Relaxed structures: In0.6875Al0.3125As/GaSb on InAs(001)

Each layer is strained to the substrate's lattice, and an alloy is one quasirandom cell.

A superlattice of the two layers (Al6As24Ga24In18Sb24), relaxed in r2SCAN:
96
Lattice="8.6069 0 0 0 8.6069 0 0 0 35.8094" pbc="T T T"
In 4.3 4.297 0.64
In 0.004 0.006 0.715
Al 4.299 0.006 0.705
In 0.007 4.297 0.662
As 2.267 0.005 2.131
As 6.34 0.015 2.112
As 6.45 4.288 2.141
As 2.16 4.298 2.16
In 6.415 6.45 3.619
In 2.195 2.157 3.68
In 6.413 2.158 3.676
In 2.197 6.45 3.664
As 8.605 2.145 5.136
As 8.588 6.465 5.086
As 4.329 6.35 5.213
As 4.306 2.256 5.263
Al 4.323 4.326 6.638
In 8.579 4.326 6.628
In 4.327 8.587 6.627
In 8.578 8.588 6.621
As 2.259 4.409 8.012
As 6.34 4.306 8.106
As 2.149 8.505 8.078
As 6.454 0.001 8.173
In 2.19 2.163 9.428
Al 6.418 2.157 9.435
Al 2.187 6.451 9.422
Al 6.421 6.453 9.429
As 0 6.431 10.65
As 8.504 2.175 10.744
As 4.305 6.55 10.778
As 4.408 2.06 10.874
In 4.324 4.329 12.249
In 8.584 4.33 12.239
Al 4.323 8.586 12.228
In 8.587 8.582 12.191
As 2.245 8.603 13.594
As 6.36 8.582 13.641
As 2.148 4.304 13.716
As 6.457 4.323 13.768
In 2.169 2.118 15.176
In 6.438 2.116 15.191
In 2.171 6.486 15.181
In 6.438 6.488 15.236
As 0.005 2.126 16.695
As 4.299 2.141 16.734
As 0.014 6.48 16.712
As 4.29 6.464 16.752
Ga 0.005 0.003 18.038
Ga 0.005 4.3 17.996
Ga 4.299 4.299 18.035
Ga 4.298 0.002 18.056
Sb 2.143 4.298 19.547
Sb 6.465 4.301 19.537
Sb 2.147 0.003 19.57
Sb 6.459 0 19.559
Ga 2.148 2.156 21.081
Ga 6.46 2.156 21.072
Ga 2.148 6.448 21.074
Ga 6.46 6.449 21.069
Sb 4.306 2.154 22.598
Sb 8.605 2.153 22.604
Sb -0.001 6.453 22.601
Sb 4.305 6.452 22.595
Ga -0.001 4.303 24.125
Ga 4.305 4.304 24.123
Ga -0.001 8.606 24.125
Ga 4.305 8.606 24.124
Sb 2.152 4.303 25.645
Sb 6.456 4.303 25.646
Sb 2.15 -0.001 25.652
Sb 6.457 8.606 25.654
Ga 2.149 2.157 27.175
Ga 6.459 2.157 27.175
Ga 2.149 6.449 27.174
Ga 6.459 6.449 27.175
Sb 0.001 2.165 28.708
Sb 4.304 2.157 28.693
Sb 0 6.441 28.707
Sb 4.304 6.449 28.691
Ga 4.304 4.304 30.226
Ga 0 8.606 30.21
Ga 4.304 8.606 30.204
Ga 0 4.304 30.265
Sb 2.155 8.604 31.722
Sb 6.453 8.605 31.725
Sb 2.172 4.306 31.776
Sb 6.435 4.305 31.779
Ga 2.175 2.127 33.271
Ga 6.433 2.127 33.278
Ga 2.174 6.479 33.282
Ga 6.433 6.479 33.284
Sb 0.004 2.135 34.748
Sb 4.3 2.05 34.826
Sb 0.002 6.471 34.76
Sb 4.302 6.556 34.838
